Relaxed structures: BiAlO3

The outermost plane of Bi on both faces of a (001) film of BiAlO3 was replaced by Ga, Y or La. The film has 20 atoms in its cell. They relaxed, at the in-plane lattice that an earlier step gave it.

A (001) film of BiAlO3, about 10 Å thick (on the ordered crystal's own axes), relaxed in PBEsol:
20
Lattice="5.3253 0 0 0 5.0633 0 0 0 21.7295" pbc="T T F"
O 2.22 1.208 6.867
O 0.442 3.856 6.867
Bi 3.994 0 7.14
Al 1.331 2.532 7.511
O 5.227 1.696 8.419
O 2.761 3.367 8.419
Al 3.994 2.532 9.46
Bi 1.331 0 9.744
O 3.179 1.225 10.312
O 4.809 3.839 10.312
O 0.516 1.225 11.417
O 2.146 3.839 11.417
Bi 3.994 0 11.985
Al 1.331 2.532 12.269
O 2.565 1.696 13.31
O 0.098 3.367 13.31
Al 3.994 2.532 14.218
Bi 1.331 0 14.59
O 4.883 1.208 14.863
O 3.105 3.856 14.863

A (001) film of BiAlO3, about 10 Å thick (on the ordered crystal's own axes), with Ga for the outermost Bi, relaxed in PBEsol:
20
Lattice="5.3253 0 0 0 5.0633 0 0 0 20.9963" pbc="T T F"
O 2.502 1.108 7.018
O 0.161 3.955 7.018
Ga 3.994 0 7.342
Al 1.331 2.532 7.285
O 5.205 1.559 7.982
O 2.783 3.504 7.982
Al 3.994 2.532 8.966
Bi 1.331 0 9.402
O 3.218 1.242 9.883
O 4.77 3.821 9.883
O 0.555 1.242 11.113
O 2.107 3.821 11.113
Bi 3.994 0 11.594
Al 1.331 2.532 12.03
O 2.542 1.559 13.014
O 0.121 3.504 13.014
Ga 1.331 0 13.654
Al 3.994 2.532 13.712
O 5.164 1.108 13.978
O 2.824 3.955 13.978

A (001) film of BiAlO3, about 10 Å thick (on the ordered crystal's own axes), with Y for the outermost Bi, relaxed in PBEsol:
20
Lattice="5.3253 0 0 0 5.0633 0 0 0 20.9963" pbc="T T F"
O 2.342 1.214 6.644
O 0.32 3.85 6.644
Y 3.994 0 7.124
Al 1.331 2.532 7.164
O 5.255 1.658 8.084
O 2.733 3.405 8.084
Al 3.994 2.532 9.053
Bi 1.331 0 9.375
O 3.219 1.189 9.869
O 4.769 3.874 9.869
O 0.556 1.189 11.127
O 2.107 3.874 11.127
Bi 3.994 0 11.621
Al 1.331 2.532 11.943
O 2.592 1.658 12.912
O 0.07 3.405 12.912
Al 3.994 2.532 13.833
Y 1.331 0 13.872
O 5.005 1.214 14.352
O 2.983 3.85 14.352

A (001) film of BiAlO3, about 10 Å thick (on the ordered crystal's own axes), with La for the outermost Bi, relaxed in PBEsol:
20
Lattice="5.3253 0 0 0 5.0633 0 0 0 20.9963" pbc="T T F"
O 2.245 1.249 6.39
O 0.418 3.814 6.39
La 3.994 0 6.775
Al 1.331 2.532 7.108
O 5.273 1.735 8.073
O 2.715 3.328 8.073
Al 3.994 2.532 9.079
Bi 1.331 0 9.385
O 3.207 1.196 9.913
O 4.781 3.868 9.913
O 0.544 1.196 11.083
O 2.118 3.868 11.083
Bi 3.994 0 11.612
Al 1.331 2.532 11.917
O 2.61 1.735 12.923
O 0.053 3.328 12.923
Al 3.994 2.532 13.888
La 1.331 0 14.221
O 4.907 1.249 14.606
O 3.081 3.814 14.606
